Relaxed structures from a DFT study of an adatom of Ag on free-standing monolayer h-BN

They can include metastable forms and reference structures, such as a clean host or a free molecule. Learned potentials proposed many of the starting structures, and made any amorphous part.

A slab (AgB81N81, charge +2, net moment 1 μB), relaxed in r2SCAN+rVV10:
163
Lattice="22.4948 0 0 -11.2474 19.4811 0 0 0 16" pbc="T T F"
N 7.499 1.443 6.644
B 6.25 2.165 6.646
B 8.748 2.165 6.646
N 6.249 3.607 6.635
N 8.748 3.607 6.635
B 5 4.329 6.645
B 7.499 4.329 6.627
B 9.997 4.329 6.645
N 5 5.772 6.635
N 7.499 5.772 6.622
N 9.998 5.772 6.635
B 3.75 6.494 6.646
B 6.25 6.493 6.627
B 8.748 6.493 6.627
B 11.247 6.494 6.646
N 3.75 7.936 6.643
N 6.249 7.936 6.635
N 8.748 7.936 6.635
N 11.248 7.936 6.644
B 2.501 8.658 6.65
B 4.999 8.657 6.646
B 7.499 8.657 6.645
B 9.998 8.657 6.646
N -4.998 10.1 6.641
N -2.499 10.1 6.64
N 0.001 10.101 6.647
N 14.997 10.101 6.647
B -6.248 10.822 6.64
B -3.749 10.823 6.634
B -1.249 10.822 6.64
N -6.249 12.266 6.641
N -3.749 12.266 6.628
N -1.249 12.266 6.641
B -4.998 12.987 6.634
B -2.499 12.987 6.634
N -4.999 14.43 6.641
N -2.498 14.43 6.641
B -3.749 15.152 6.641
N -3.749 16.595 6.647
B 5.001 0 6.677
B 7.499 0 6.65
B 9.997 0 6.678
N 2.502 1.444 6.742
N 5 1.443 6.669
N 9.998 1.443 6.67
N 12.496 1.444 6.744
B 3.753 2.166 6.693
B 11.245 2.166 6.694
N 1.252 3.608 6.743
N 3.75 3.608 6.675
N 11.247 3.608 6.676
N 13.746 3.608 6.744
B 2.503 4.33 6.693
B 12.495 4.33 6.694
N -2.499 5.771 6.744
N 0.001 5.772 6.712
N 2.501 5.772 6.669
N 12.497 5.772 6.67
N 14.996 5.772 6.713
N 17.496 5.771 6.744
B -3.749 6.495 6.721
B -1.248 6.494 6.708
B 1.251 6.494 6.677
B 13.746 6.494 6.678
B 16.245 6.494 6.708
N -3.749 7.935 6.678
N -1.249 7.936 6.672
N 1.25 7.936 6.657
N 13.747 7.936 6.658
N 16.247 7.936 6.672
B -4.998 8.658 6.662
B -2.499 8.658 6.662
B 0.001 8.658 6.656
B 12.497 8.658 6.65
B 14.997 8.658 6.657
N 2.5 10.101 6.657
N 4.999 10.1 6.67
N 7.499 10.1 6.675
N 9.998 10.1 6.669
N 12.497 10.101 6.658
B 1.25 10.822 6.656
B 3.75 10.821 6.677
B 6.249 10.819 6.693
B 8.748 10.819 6.693
B 11.248 10.821 6.677
B 13.748 10.822 6.656
N 1.251 12.266 6.672
N 3.75 12.265 6.712
N 6.249 12.264 6.743
N 8.748 12.264 6.743
N 11.248 12.265 6.711
N 13.747 12.266 6.672
B -7.498 12.987 6.662
B 0.001 12.987 6.662
B 2.5 12.985 6.708
B 12.498 12.985 6.707
N -7.499 14.431 6.678
N 0.002 14.431 6.679
N 2.501 14.43 6.744
N 12.497 14.43 6.743
B -8.746 15.151 6.72
B -6.248 15.152 6.662
B -1.249 15.152 6.662
B 1.249 15.151 6.722
N -8.748 16.595 6.743
N -6.249 16.595 6.672
N -1.249 16.595 6.673
N 1.251 16.595 6.744
B -7.496 17.317 6.707
B -4.998 17.316 6.657
B -2.499 17.316 6.657
B -0.001 17.317 6.708
N -7.497 18.76 6.711
N -4.998 18.759 6.658
N -2.499 18.759 6.658
N 0 18.76 6.713
B 2.506 0.002 6.753
B 12.492 0.002 6.755
N 0.003 1.444 6.848
B 1.258 2.169 6.776
B 13.74 2.168 6.778
N -1.247 3.609 6.813
N 16.245 3.609 6.814
N 18.746 3.607 6.848
B -2.496 4.333 6.801
B 0.005 4.333 6.754
B 14.992 4.333 6.755
B 17.494 4.333 6.802
B 4.998 12.981 6.754
B 7.499 12.979 6.776
B 9.999 12.981 6.753
N 4.999 14.428 6.813
N 7.499 14.427 6.849
N 9.998 14.428 6.811
B 3.747 15.147 6.802
B 11.251 15.147 6.799
N 3.75 16.595 6.849
N 11.248 16.595 6.845
B -9.992 17.316 6.799
B 2.495 17.316 6.802
N -9.995 18.76 6.811
N 2.498 18.76 6.814
B 0.015 0.005 6.867
B 14.982 0.005 6.87
N 14.994 1.444 6.851
B -1.237 2.174 6.868
B 16.235 2.174 6.87
B 18.746 2.176 6.918
B 6.246 15.136 6.869
B 8.751 15.136 6.867
B 4.989 17.31 6.919
B 10.009 17.31 6.915
B 17.465 0.018 7.006
B 20.027 0.018 7.004
N 17.494 1.447 6.955
N 19.999 1.447 6.953
N 6.247 16.59 6.953
N 8.75 16.59 6.951
B 7.499 17.28 7.004
N 4.995 18.76 6.954
N 10.003 18.76 6.951
N 7.499 18.759 7.158
Ag 7.507 18.755 9.378

A slab (AgB81N81, charge +1), relaxed in r2SCAN+rVV10:
163
Lattice="22.4948 0 0 -11.2474 19.4811 0 0 0 16" pbc="T T F"
N -3.75 12.266 6.848
N -1.25 12.266 6.845
N 1.25 12.266 6.847
B -2.5 12.987 6.845
B 0 12.987 6.844
N -2.5 14.431 6.846
N 0 14.431 6.845
B -1.25 15.152 6.845
B 1.249 15.152 6.849
N -1.25 16.596 6.848
B -0.001 17.317 6.85
B 2.513 0.001 6.933
B 5.006 0.002 6.896
B 7.501 0.001 6.867
B 9.997 0.001 6.854
B 12.494 0.001 6.86
B 14.989 0.002 6.885
B 17.482 0.001 6.924
N 5.001 1.444 6.903
N 7.499 1.444 6.87
N 9.997 1.444 6.856
N 12.496 1.444 6.863
N 14.994 1.444 6.891
N 17.493 1.444 6.945
B 3.761 2.17 6.924
B 6.254 2.167 6.884
B 8.75 2.166 6.861
B 11.245 2.166 6.857
B 13.741 2.167 6.874
B 16.234 2.17 6.913
N -1.25 3.613 6.94
N 3.752 3.609 6.919
N 6.25 3.609 6.883
N 8.748 3.608 6.861
N 11.247 3.608 6.857
N 13.745 3.609 6.873
N 16.243 3.609 6.908
N 18.743 3.61 6.947
B -2.507 4.341 6.927
B 0.007 4.341 6.932
B 2.51 4.337 6.924
B 5.006 4.333 6.894
B 7.501 4.331 6.868
B 9.997 4.331 6.856
B 12.494 4.331 6.862
B 14.989 4.333 6.884
B 17.485 4.337 6.915
N -2.501 5.773 6.905
N 0.001 5.773 6.908
N 2.501 5.773 6.903
N 5 5.773 6.884
N 7.499 5.773 6.864
N 9.997 5.773 6.855
N 12.496 5.773 6.859
N 14.995 5.773 6.875
N 17.494 5.773 6.894
B -3.754 6.499 6.89
B -1.25 6.499 6.894
B 1.254 6.499 6.896
B 3.754 6.498 6.885
B 6.252 6.496 6.869
B 8.749 6.494 6.857
B 11.246 6.494 6.855
B 13.743 6.496 6.863
B 16.241 6.498 6.877
N -3.75 7.937 6.874
N -1.25 7.936 6.876
N 1.251 7.937 6.878
N 3.75 7.937 6.871
N 6.249 7.937 6.863
N 8.748 7.937 6.857
N 11.247 7.937 6.856
N 13.746 7.937 6.859
N 16.245 7.937 6.866
B -5.002 8.66 6.864
B -2.501 8.661 6.867
B 0.001 8.661 6.869
B 2.502 8.66 6.868
B 5.001 8.659 6.863
B 7.499 8.658 6.859
B 9.997 8.657 6.857
B 12.496 8.658 6.858
B 14.994 8.659 6.86
N -5 10.101 6.856
N -2.5 10.101 6.855
N 0 10.101 6.856
N 2.5 10.101 6.857
N 4.999 10.101 6.859
N 7.498 10.101 6.862
N 9.997 10.1 6.864
N 12.497 10.101 6.862
N 14.996 10.101 6.859
B -6.25 10.822 6.856
B -3.75 10.823 6.852
B -1.25 10.824 6.851
B 1.25 10.823 6.852
B 3.75 10.822 6.856
B 6.249 10.82 6.862
B 8.748 10.819 6.868
B 11.247 10.819 6.868
B 13.746 10.82 6.863
N -6.249 12.265 6.858
N 3.749 12.265 6.855
N 6.249 12.265 6.868
N 8.748 12.264 6.881
N 11.247 12.264 6.883
N 13.746 12.265 6.872
B -7.498 12.984 6.868
B -4.999 12.987 6.854
B 2.499 12.987 6.85
B 4.998 12.984 6.864
B 7.497 12.981 6.881
B 9.997 12.979 6.892
B 12.497 12.981 6.884
N -7.499 14.43 6.878
N -5 14.431 6.857
N 2.5 14.431 6.853
N 4.999 14.43 6.872
N 7.498 14.428 6.898
N 9.997 14.428 6.917
N 12.497 14.428 6.902
B -8.746 15.145 6.896
B -6.247 15.15 6.871
B 3.747 15.15 6.864
B 6.246 15.145 6.89
B 8.746 15.139 6.921
B 11.249 15.139 6.922
B -3.749 15.152 6.852
N -8.748 16.594 6.91
N -6.249 16.595 6.879
N -3.75 16.596 6.857
N 1.25 16.596 6.852
N 3.75 16.595 6.871
N 6.248 16.594 6.903
B -9.991 17.304 6.933
B -7.494 17.314 6.897
B -4.996 17.316 6.87
B -2.499 17.317 6.853
B 2.496 17.316 6.862
B 4.994 17.314 6.889
B 7.492 17.304 6.927
N -9.993 18.757 6.944
N -7.497 18.76 6.91
N -4.999 18.761 6.878
N -2.5 18.76 6.856
N 0 18.76 6.853
N 2.499 18.761 6.869
N 4.997 18.76 6.9
N 7.494 18.757 6.937
N 0.003 1.445 7.042
N 2.502 1.444 6.956
N 19.992 1.445 7.037
B -1.25 2.19 6.975
B 1.273 2.178 6.984
B 18.722 2.178 6.976
N 1.252 3.61 6.955
N 8.747 16.592 6.952
N 11.248 16.592 6.955
B 9.997 17.29 6.982
N 9.997 18.756 7.042
B -11.226 19.469 6.977
B 8.726 19.469 6.973
Ag 21.241 0.717 9.156

A slab (AgB81N81, charge +1), relaxed in r2SCAN+rVV10:
163
Lattice="22.4948 0 0 -11.2474 19.4811 0 0 0 16" pbc="T T F"
N 9.998 1.443 6.748
B 11.246 2.166 6.747
N 8.749 3.608 6.747
N 11.247 3.608 6.745
B 9.998 4.33 6.743
B 12.495 4.33 6.747
N 7.499 5.772 6.748
N 9.998 5.772 6.743
N 12.497 5.772 6.746
B 8.749 6.493 6.745
B 11.247 6.493 6.744
B 13.745 6.494 6.749
N 8.749 7.936 6.748
N 11.248 7.936 6.748
B 2.516 0.006 6.846
B 5.008 0.003 6.795
B 7.502 0.001 6.764
B 9.998 0.001 6.75
B 12.494 0.001 6.755
B 14.989 0.003 6.779
B 17.48 0.006 6.829
N 2.503 1.444 6.838
N 5.001 1.444 6.791
N 7.5 1.444 6.761
N 12.497 1.444 6.753
N 14.995 1.444 6.776
N 17.494 1.444 6.821
B 1.264 2.176 6.843
B 3.759 2.17 6.804
B 6.254 2.167 6.77
B 8.75 2.166 6.75
B 13.742 2.167 6.759
B 16.237 2.17 6.789
B 18.733 2.176 6.831
N -1.249 3.607 6.829
N 1.252 3.609 6.816
N 3.752 3.608 6.789
N 6.25 3.608 6.763
N 13.746 3.608 6.755
N 16.245 3.608 6.778
N 18.744 3.609 6.807
B -2.502 4.335 6.805
B 0.004 4.335 6.809
B 2.507 4.334 6.792
B 5.005 4.332 6.769
B 7.501 4.33 6.751
B 14.992 4.332 6.761
B 17.49 4.334 6.783
N -2.499 5.771 6.784
N 0.001 5.771 6.787
N 2.501 5.772 6.776
N 5.001 5.772 6.76
N 14.996 5.772 6.755
N 17.495 5.772 6.77
B -3.751 6.496 6.77
B -1.249 6.496 6.778
B 1.253 6.496 6.774
B 3.753 6.496 6.762
B 6.251 6.494 6.751
B 16.243 6.496 6.759
N -3.749 7.936 6.761
N -1.249 7.935 6.765
N 1.251 7.936 6.762
N 3.75 7.936 6.756
N 6.25 7.936 6.75
N 13.747 7.936 6.75
N 16.246 7.936 6.755
B -5 8.659 6.756
B -2.499 8.659 6.759
B 0.001 8.659 6.759
B 2.501 8.659 6.756
B 5.001 8.657 6.752
B 7.499 8.656 6.751
B 9.998 8.655 6.752
B 12.497 8.656 6.752
B 14.996 8.657 6.753
N -4.999 10.101 6.755
N -2.499 10.101 6.754
N 0.001 10.101 6.753
N 2.5 10.101 6.753
N 5 10.1 6.754
N 7.499 10.1 6.759
N 9.998 10.099 6.763
N 12.497 10.1 6.762
N 14.997 10.1 6.758
B -6.248 10.821 6.759
B -3.749 10.822 6.754
B -1.249 10.823 6.752
B 1.25 10.822 6.752
B 3.75 10.821 6.754
B 6.249 10.819 6.761
B 8.748 10.816 6.768
B 11.248 10.816 6.77
B 13.748 10.819 6.766
N -6.249 12.265 6.767
N -3.749 12.266 6.756
N -1.249 12.266 6.751
N 1.251 12.266 6.752
N 3.75 12.265 6.759
N 6.249 12.264 6.772
N 8.749 12.263 6.787
N 11.248 12.263 6.79
N 13.747 12.264 6.78
B -7.497 12.984 6.779
B -4.998 12.986 6.763
B -2.499 12.987 6.753
B 0 12.987 6.75
B 2.499 12.986 6.756
B 4.998 12.983 6.77
B 7.497 12.978 6.788
B 9.998 12.976 6.802
B 12.499 12.978 6.795
N -7.499 14.43 6.794
N -4.999 14.431 6.77
N -2.499 14.431 6.755
N 0.001 14.431 6.751
N 2.501 14.431 6.76
N 5 14.43 6.782
N 7.499 14.428 6.812
N 9.998 14.427 6.835
N 12.498 14.428 6.821
B -8.744 15.145 6.817
B 6.245 15.145 6.804
B 8.745 15.134 6.84
B 11.251 15.134 6.845
B -6.245 15.15 6.785
B -3.747 15.152 6.762
B -1.249 15.152 6.752
B 1.249 15.152 6.755
B 3.747 15.15 6.773
N -8.748 16.595 6.839
N -6.248 16.596 6.794
N -3.749 16.595 6.765
N -1.249 16.595 6.753
N 1.251 16.595 6.757
N 3.75 16.596 6.779
N 6.249 16.595 6.823
B -7.49 17.316 6.817
B -4.995 17.317 6.778
B -2.498 17.317 6.757
B -0.001 17.317 6.752
B 2.496 17.317 6.765
B 4.992 17.316 6.8
N -7.495 18.76 6.821
N -4.997 18.76 6.779
N -2.499 18.76 6.756
N 0 18.76 6.751
N 2.499 18.76 6.766
N 4.997 18.76 6.803
B 0.033 0.018 6.922
B 19.964 0.018 6.914
N 0.003 1.446 6.889
N 19.993 1.446 6.882
B -1.249 2.177 6.862
N 8.747 16.591 6.886
N 11.25 16.591 6.893
B -9.986 17.31 6.872
B 7.488 17.31 6.859
B 9.998 17.279 6.921
N -9.993 18.76 6.894
N 7.495 18.76 6.879
N 9.998 18.759 7.048
Ag 9.976 18.776 9.257

A slab (AgB81N81, net moment 1 μB), relaxed in r2SCAN+rVV10:
163
Lattice="22.4948 0 0 -11.2474 19.4811 0 0 0 16" pbc="T T F"
B 19.994 -0.001 6.649
N 0 1.443 6.641
N 2.501 1.443 6.645
N 19.995 1.443 6.644
B 1.256 2.168 6.644
B 21.239 2.168 6.643
N -1.25 3.609 6.645
N 1.251 3.609 6.645
B 0 4.331 6.65
N -9.997 18.759 6.645
N 9.997 18.759 6.644
B 11.248 19.474 6.644
B 2.501 -0.001 6.65
B 5 0 6.661
B 7.499 0 6.665
B 9.998 0 6.665
B 12.497 0 6.665
B 14.997 0 6.664
B 17.496 0 6.66
N 5 1.443 6.66
N 7.499 1.443 6.665
N 9.998 1.443 6.665
N 12.497 1.443 6.665
N 14.997 1.443 6.664
N 17.496 1.443 6.659
B 3.752 2.165 6.656
B 6.25 2.165 6.664
B 8.749 2.165 6.665
B 11.248 2.165 6.665
B 13.747 2.165 6.665
B 16.246 2.165 6.663
B 18.744 2.165 6.654
N 3.75 3.608 6.658
N 6.249 3.608 6.664
N 8.748 3.608 6.665
N 11.248 3.608 6.664
N 13.747 3.608 6.664
N 16.246 3.608 6.663
N 18.745 3.608 6.657
B -2.501 4.331 6.655
B 2.502 4.331 6.655
B 5 4.33 6.663
B 7.499 4.329 6.665
B 9.998 4.329 6.665
B 12.497 4.329 6.665
B 14.996 4.329 6.664
B 17.495 4.33 6.662
N -2.5 5.773 6.66
N 0 5.772 6.657
N 2.5 5.773 6.66
N 4.999 5.772 6.664
N 7.499 5.772 6.665
N 9.998 5.772 6.664
N 12.497 5.772 6.664
N 14.997 5.772 6.664
N 17.496 5.772 6.663
B -3.75 6.494 6.663
B -1.25 6.494 6.661
B 1.25 6.494 6.661
B 3.75 6.494 6.663
B 6.249 6.494 6.665
B 8.748 6.494 6.665
B 11.248 6.494 6.664
B 13.747 6.494 6.664
B 16.246 6.494 6.664
N -3.749 7.937 6.664
N -1.25 7.937 6.663
N 1.25 7.937 6.664
N 3.75 7.937 6.665
N 6.249 7.937 6.665
N 8.748 7.937 6.664
N 11.248 7.937 6.664
N 13.747 7.937 6.664
N 16.246 7.937 6.665
B -4.999 8.658 6.665
B -2.499 8.658 6.664
B 0 8.658 6.664
B 2.5 8.658 6.665
B 4.999 8.658 6.665
B 7.499 8.658 6.665
B 9.998 8.658 6.664
B 12.497 8.658 6.664
B 14.997 8.658 6.665
N -4.999 10.101 6.665
N -2.499 10.101 6.664
N 0 10.101 6.664
N 2.5 10.101 6.665
N 4.999 10.101 6.665
N 7.499 10.101 6.665
N 9.998 10.101 6.664
N 12.497 10.101 6.664
N 14.997 10.101 6.664
B -6.248 10.823 6.665
B -3.749 10.823 6.665
B -1.249 10.823 6.664
B 1.25 10.823 6.664
B 3.749 10.823 6.665
B 6.249 10.823 6.665
B 8.748 10.823 6.665
B 11.248 10.823 6.665
B 13.747 10.823 6.665
N -6.248 12.266 6.665
N -3.749 12.266 6.664
N -1.249 12.266 6.664
N 1.25 12.266 6.664
N 3.749 12.266 6.664
N 6.249 12.266 6.665
N 8.748 12.266 6.665
N 11.248 12.266 6.665
N 13.747 12.266 6.665
B -7.498 12.987 6.665
B -4.999 12.987 6.665
B -2.499 12.987 6.664
B 0 12.987 6.664
B 2.5 12.987 6.664
B 4.999 12.987 6.665
B 7.499 12.987 6.665
B 9.998 12.987 6.665
B 12.497 12.987 6.665
N -7.498 14.43 6.665
N -4.999 14.43 6.665
N -2.499 14.43 6.664
N 0 14.43 6.664
N 2.5 14.43 6.664
N 4.999 14.43 6.664
N 7.499 14.43 6.664
N 9.998 14.43 6.663
N 12.497 14.43 6.664
B -8.748 15.151 6.663
B -6.248 15.152 6.665
B -3.749 15.152 6.665
B -1.249 15.152 6.664
B 1.25 15.152 6.664
B 3.749 15.152 6.664
B 6.249 15.152 6.664
B 8.748 15.151 6.663
B 11.248 15.151 6.662
N -8.748 16.595 6.66
N -6.248 16.595 6.664
N -3.749 16.595 6.665
N -1.249 16.595 6.664
N 1.25 16.595 6.664
N 3.75 16.595 6.664
N 6.249 16.595 6.663
N 8.748 16.594 6.659
N 11.248 16.594 6.657
B -9.997 17.314 6.655
B -7.498 17.316 6.661
B -4.999 17.316 6.664
B -2.499 17.317 6.665
B 0 17.317 6.664
B 2.5 17.316 6.664
B 4.999 17.316 6.664
B 7.498 17.316 6.66
B 9.998 17.314 6.654
N -7.498 18.76 6.658
N -4.999 18.76 6.664
N -2.499 18.76 6.665
N 0 18.76 6.664
N 2.5 18.76 6.664
N 4.999 18.76 6.663
N 7.499 18.76 6.656
Ag 0.021 1.447 9.359

A slab (AgB81N81, net moment 1 μB), relaxed in r2SCAN+rVV10:
163
Lattice="22.4948 0 0 -11.2474 19.4811 0 0 0 16" pbc="T T F"
N 0.003 1.442 6.644
N 19.996 1.442 6.648
B -1.242 2.168 6.647
N -1.248 3.609 6.647
N 10 18.758 6.649
B 0.003 -0.002 6.651
B 2.502 0 6.665
B 5.001 0 6.673
B 7.5 -0.001 6.675
B 9.999 -0.001 6.675
B 12.499 -0.001 6.673
B 14.998 -0.001 6.668
B 17.496 -0.001 6.659
N 2.502 1.443 6.663
N 5.001 1.443 6.673
N 7.5 1.442 6.675
N 9.999 1.442 6.674
N 12.499 1.443 6.672
N 14.998 1.443 6.667
N 17.496 1.443 6.656
B 1.254 2.165 6.656
B 3.752 2.164 6.669
B 6.251 2.164 6.675
B 8.75 2.164 6.675
B 11.249 2.164 6.674
B 13.748 2.164 6.671
B 16.246 2.165 6.664
B 18.741 2.167 6.653
N 1.252 3.607 6.66
N 3.751 3.607 6.671
N 6.25 3.607 6.675
N 8.75 3.607 6.675
N 11.249 3.607 6.673
N 13.748 3.607 6.671
N 16.247 3.607 6.665
N 18.747 3.608 6.654
B -2.498 4.33 6.655
B 0.004 4.33 6.657
B 2.502 4.329 6.668
B 5.001 4.329 6.674
B 7.5 4.329 6.675
B 9.999 4.329 6.674
B 12.498 4.329 6.673
B 14.997 4.329 6.67
B 17.496 4.33 6.663
N -2.498 5.772 6.662
N 0.002 5.772 6.664
N 2.501 5.772 6.67
N 5.001 5.772 6.674
N 7.5 5.772 6.675
N 9.999 5.772 6.674
N 12.499 5.772 6.673
N 14.998 5.772 6.671
N 17.497 5.772 6.667
B -3.748 6.494 6.667
B -1.248 6.494 6.666
B 1.252 6.494 6.669
B 3.751 6.493 6.674
B 6.251 6.493 6.675
B 8.75 6.493 6.675
B 11.249 6.493 6.674
B 13.748 6.493 6.673
B 16.247 6.494 6.671
N -3.748 7.936 6.671
N -1.248 7.936 6.67
N 1.252 7.936 6.672
N 3.751 7.936 6.674
N 6.25 7.936 6.675
N 8.75 7.936 6.675
N 11.249 7.936 6.674
N 13.748 7.936 6.674
N 16.248 7.936 6.672
B -4.997 8.658 6.673
B -2.498 8.658 6.672
B 0.002 8.658 6.672
B 2.501 8.658 6.674
B 5.001 8.658 6.675
B 7.5 8.658 6.675
B 9.999 8.658 6.675
B 12.499 8.658 6.675
B 14.998 8.658 6.674
N -4.997 10.101 6.674
N -2.498 10.101 6.673
N 0.002 10.101 6.673
N 2.501 10.101 6.675
N 5.001 10.101 6.675
N 7.5 10.101 6.675
N 9.999 10.101 6.675
N 12.499 10.101 6.675
N 14.998 10.101 6.675
B -6.247 10.822 6.675
B -3.747 10.822 6.674
B -1.248 10.822 6.674
B 1.251 10.822 6.674
B 3.751 10.822 6.675
B 6.25 10.822 6.675
B 8.75 10.822 6.675
B 11.249 10.822 6.675
B 13.748 10.822 6.676
N -6.247 12.265 6.676
N -3.747 12.265 6.675
N -1.248 12.265 6.674
N 1.251 12.265 6.674
N 3.751 12.265 6.675
N 6.25 12.265 6.675
N 8.75 12.265 6.675
N 11.249 12.265 6.675
N 13.749 12.265 6.676
B -7.497 12.987 6.676
B -4.997 12.987 6.676
B -2.498 12.987 6.675
B 0.002 12.987 6.674
B 2.501 12.987 6.675
B 5.001 12.986 6.675
B 7.5 12.986 6.674
B 9.999 12.986 6.675
B 12.499 12.986 6.676
N -7.497 14.43 6.676
N -4.997 14.43 6.676
N -2.498 14.43 6.675
N 0.002 14.43 6.674
N 2.501 14.43 6.674
N 5 14.43 6.673
N 7.5 14.429 6.672
N 9.999 14.429 6.672
N 12.499 14.43 6.674
B -8.746 15.151 6.674
B -6.247 15.151 6.676
B -3.747 15.151 6.676
B -1.248 15.151 6.675
B 1.251 15.151 6.674
B 3.751 15.151 6.673
B 6.25 15.15 6.671
B 8.75 15.15 6.67
B 11.249 15.151 6.671
N -8.746 16.594 6.671
N -6.247 16.594 6.675
N -3.747 16.594 6.676
N -1.248 16.594 6.675
N 1.251 16.594 6.674
N 3.751 16.594 6.671
N 6.25 16.594 6.667
N 8.75 16.594 6.664
N 11.249 16.594 6.666
B -9.996 17.315 6.666
B -7.496 17.316 6.672
B -4.997 17.316 6.675
B -2.498 17.316 6.675
B 0.002 17.316 6.674
B 2.501 17.316 6.672
B 5 17.315 6.668
B 7.5 17.314 6.662
B 10 17.314 6.661
N -9.996 18.759 6.659
N -7.497 18.759 6.67
N -4.997 18.759 6.675
N -2.498 18.759 6.675
N 0.002 18.759 6.674
N 2.501 18.759 6.671
N 5 18.759 6.665
N 7.499 18.758 6.653
B 8.749 19.474 6.65
Ag 20.279 1.482 9.356

A slab (AgB81N81, net moment 1 μB), relaxed in r2SCAN+rVV10:
163
Lattice="22.4948 0 0 -11.2474 19.4811 0 0 0 16" pbc="T T F"
B 0.001 0.001 6.638
B 2.503 0.001 6.639
B 5 0 6.649
B 9.998 0 6.649
B 12.497 0 6.649
B 17.495 0 6.648
B 19.992 0.001 6.638
N 0 1.445 6.629
N 2.5 1.443 6.643
N 9.998 1.443 6.649
N 12.497 1.443 6.649
N 17.496 1.443 6.649
N 19.995 1.443 6.642
B -1.252 2.167 6.639
B 1.252 2.167 6.64
B 3.75 2.165 6.649
B 8.748 2.165 6.65
B 11.247 2.165 6.649
B 13.747 2.165 6.65
B 18.744 2.165 6.648
N -1.25 3.608 6.644
N 1.25 3.608 6.645
N 8.748 3.608 6.649
N 11.247 3.608 6.648
N 13.747 3.608 6.649
N 18.745 3.608 6.649
B -2.5 4.33 6.648
B 0 4.33 6.646
B 2.5 4.33 6.649
B 9.998 4.329 6.648
B 12.497 4.329 6.648
B 14.996 4.329 6.65
N -2.5 5.772 6.649
N 0 5.772 6.648
N 2.5 5.772 6.65
N 7.498 5.772 6.649
N 9.998 5.772 6.648
N 12.497 5.772 6.648
N 14.996 5.772 6.649
N 17.496 5.772 6.65
B -3.749 6.494 6.65
B -1.25 6.494 6.649
B 1.25 6.494 6.649
B 6.249 6.494 6.65
B 8.748 6.494 6.648
B 11.247 6.494 6.647
B 13.747 6.494 6.648
B 16.246 6.494 6.649
N -3.749 7.937 6.649
N -1.25 7.937 6.648
N 1.25 7.937 6.648
N 3.749 7.937 6.649
N 6.249 7.937 6.649
N 8.748 7.937 6.648
N 11.247 7.937 6.647
N 13.747 7.937 6.648
N 16.246 7.937 6.648
B -4.999 8.658 6.648
B -2.499 8.658 6.648
B 0 8.658 6.648
B 2.5 8.658 6.648
B 4.999 8.658 6.649
B 7.498 8.658 6.649
B 9.998 8.658 6.648
B 12.497 8.658 6.648
B 14.997 8.658 6.648
N -4.999 10.101 6.648
N -2.499 10.101 6.647
N 0 10.101 6.646
N 2.5 10.101 6.647
N 4.999 10.101 6.648
N 7.498 10.101 6.649
N 9.998 10.101 6.649
N 12.497 10.101 6.649
N 14.997 10.101 6.648
B -6.249 10.823 6.648
B -3.749 10.823 6.647
B -1.25 10.823 6.646
B 1.25 10.823 6.646
B 3.749 10.823 6.648
B 6.249 10.823 6.649
B 8.748 10.822 6.649
B 11.247 10.822 6.649
B 13.747 10.822 6.649
N -6.249 12.266 6.649
N -3.749 12.266 6.647
N -1.25 12.266 6.645
N 1.25 12.266 6.646
N 3.749 12.266 6.647
N 6.249 12.266 6.649
N 8.748 12.266 6.65
N 13.747 12.266 6.65
B -7.498 12.987 6.65
B -4.999 12.987 6.648
B -2.499 12.987 6.646
B 0 12.987 6.646
B 2.499 12.987 6.647
B 4.999 12.987 6.649
B 7.498 12.987 6.65
N -7.498 14.43 6.649
N -4.999 14.43 6.649
N -2.499 14.43 6.647
N 0 14.43 6.646
N 2.5 14.43 6.647
N 4.999 14.43 6.649
N 7.498 14.43 6.649
N 9.998 14.43 6.649
N 12.497 14.43 6.649
B -8.748 15.151 6.648
B -6.248 15.152 6.649
B -3.749 15.152 6.648
B -1.25 15.152 6.647
B 1.25 15.152 6.647
B 3.749 15.152 6.649
B 6.249 15.152 6.649
B 8.748 15.151 6.648
B 11.248 15.15 6.647
N -8.748 16.594 6.643
N -6.248 16.595 6.649
N -3.749 16.595 6.649
N -1.25 16.595 6.648
N 1.25 16.595 6.648
N 3.749 16.595 6.649
N 6.249 16.595 6.649
N 8.748 16.594 6.643
N 11.248 16.595 6.64
B -9.997 17.313 6.637
B -7.498 17.316 6.646
B -4.998 17.316 6.65
B -2.499 17.316 6.649
B 0 17.316 6.648
B 2.499 17.316 6.649
B 4.999 17.316 6.65
B 7.498 17.316 6.646
B 9.997 17.313 6.637
N -9.996 18.759 6.628
N -7.498 18.76 6.645
N -2.499 18.76 6.65
N 0 18.76 6.649
N 2.499 18.76 6.65
N 4.999 18.76 6.65
N 7.498 18.76 6.643
N 9.996 18.758 6.629
B 7.499 0 6.651
B 14.996 0 6.65
N 4.999 1.443 6.65
N 7.499 1.443 6.651
N 14.996 1.443 6.65
B 6.249 2.165 6.651
B 16.246 2.165 6.651
N 3.75 3.608 6.65
N 6.249 3.608 6.651
N 16.246 3.608 6.65
B 4.999 4.329 6.651
B 7.499 4.329 6.65
B 17.495 4.329 6.65
N 4.999 5.772 6.65
B 3.75 6.494 6.65
N 11.247 12.266 6.65
B 9.998 12.987 6.65
B 12.497 12.987 6.65
N -4.998 18.76 6.65
Ag 11.14 19.332 9.372
